Relaxed surfaces of HgMg3S4 (Pmn21)

Miller indices refer to the conventional cell with roughly a = 8.1 Å, b = 7.0 Å, c = 6.6 Å. A slab's termination, or an adsorbate's site, needn't be the most stable one. Unless it was free, the lattice is the bulk crystal's, which may come from another functional.

A (010) slab (4 Hg, 12 Mg and 16 S atoms), relaxed in r2SCAN:
32
Lattice="6.5845 0 0 0 8.1142 0 0 0 26.0546" pbc="T T F"
S 3.893 0 7.014
S 4.08 4.057 7.11
Mg 6.333 4.057 7.68
Hg 6.162 0 7.763
Mg 3.355 2.045 8.217
Mg 3.355 6.069 8.217
S 0.882 2.073 8.436
S 0.882 6.041 8.436
S 4.21 1.954 10.574
S 4.21 6.16 10.574
Mg 0.075 2.027 10.769
Mg 0.075 6.087 10.769
S 0.921 0 11.826
Mg 3.377 0 11.785
Hg 3.38 4.057 11.768
S 0.791 4.057 11.92
S 4.083 0 14.134
S 4.213 4.057 14.229
Hg 0.088 0 14.286
Mg 0.085 4.057 14.269
Mg 3.367 2.03 15.286
Mg 3.367 6.084 15.286
S 0.918 2.103 15.481
S 0.918 6.011 15.481
S 4.175 1.984 17.618
S 4.175 6.13 17.618
Mg 0.063 2.012 17.838
Mg 0.063 6.103 17.838
Hg 2.87 4.057 18.291
Mg 3.041 0 18.375
S 0.788 0 18.945
S 0.6 4.057 19.041

A (120) slab (8 Hg, 24 Mg and 32 S atoms), relaxed in r2SCAN:
64
Lattice="6.5845 0 0 0 17.6837 0 0 0 26.6543" pbc="T T F"
S 4.114 1.312 7.109
S 0.836 3.777 7.399
Mg 6.385 1.665 7.593
Mg 3.114 3.327 7.804
S 4.162 8.198 7.816
S 0.681 10.865 8.176
Mg 6.39 8.675 8.433
Hg 2.983 10.194 8.568
S 3.953 15.244 8.591
Mg 3.377 17.574 8.918
S 0.903 0.082 9.067
Hg 6.229 15.568 9.288
Mg 0.079 4.683 9.497
S 4.193 4.661 9.508
Mg 3.36 6.948 9.735
S 0.895 6.987 9.772
S 4.159 11.646 10.425
Mg 0.027 11.699 10.351
Mg 3.347 13.958 10.544
S 0.899 13.953 10.764
S 4.203 0.801 11.118
Mg 0.077 0.964 11.219
Hg 3.347 3.193 11.472
S 0.762 3.301 11.455
S 4.055 7.918 11.9
Hg 0.052 7.925 12.063
S 0.897 10.349 12.232
Mg 3.36 10.257 12.267
S 4.203 14.919 12.678
Mg 0.069 14.878 12.876
S 0.909 17.186 12.994
Mg 3.37 17.194 13.029
Mg 0.078 4.213 13.625
S 4.201 4.221 13.66
Mg 3.361 6.529 13.779
S 0.91 6.488 13.977
Mg 0.068 11.149 14.388
S 4.189 11.058 14.422
Hg 3.344 13.482 14.592
S 0.763 13.489 14.754
S 4.055 0.422 15.199
Hg 0.055 0.53 15.182
Mg 3.369 2.759 15.435
S 0.91 2.922 15.537
S 4.192 7.454 15.891
Mg 0.055 7.448 16.11
S 0.867 9.76 16.229
Mg 3.319 9.708 16.303
S 4.187 14.42 16.883
Mg 0.068 14.459 16.919
S 0.9 16.746 17.146
Mg 3.371 16.724 17.157
Hg 2.937 5.839 17.366
S 4.195 3.642 17.587
Mg 0.085 3.833 17.736
S 0.66 6.163 18.064
Hg 6.276 11.212 18.086
Mg 3.098 12.732 18.221
S 3.973 10.542 18.478
S 0.869 13.208 18.838
Mg 6.407 0.396 18.85
Mg 3.093 2.058 19.062
S 4.128 17.63 19.256
S 0.822 2.411 19.546

A (110) slab (4 Hg, 12 Mg and 16 S atoms), relaxed in r2SCAN:
32
Lattice="6.5845 0 0 0 10.7328 0 0 0 24.0581" pbc="T T F"
S 0.662 2.462 7.065
Hg 2.903 1.802 7.609
S 4.18 10.49 7.578
Mg 6.388 0.46 8
S 0.862 6.216 8.41
Mg 0.065 4 8.865
Mg 3.123 5.923 8.925
S 4.183 3.78 8.982
S 0.907 9.937 9.738
Mg 3.371 9.9 9.796
Mg 0.1 7.633 10.178
S 4.216 7.646 10.203
S 0.925 3.191 11.074
Mg 3.392 3.028 11.179
S 4.066 0.704 11.59
Hg 0.062 0.824 11.568
Hg 3.354 6.841 12.49
S 0.774 6.962 12.468
Mg 0.1 4.638 12.879
S 4.217 4.475 12.984
S 0.923 0.02 13.855
Mg 3.392 0.032 13.88
Mg 0.078 8.499 14.262
S 4.199 8.462 14.32
Mg 6.415 1.742 15.133
S 0.891 3.885 15.076
Mg 3.357 3.666 15.193
S 4.155 1.449 15.648
Mg 3.095 7.205 16.058
Hg 6.195 5.863 16.449
S 0.887 7.908 16.48
S 3.954 5.204 16.994
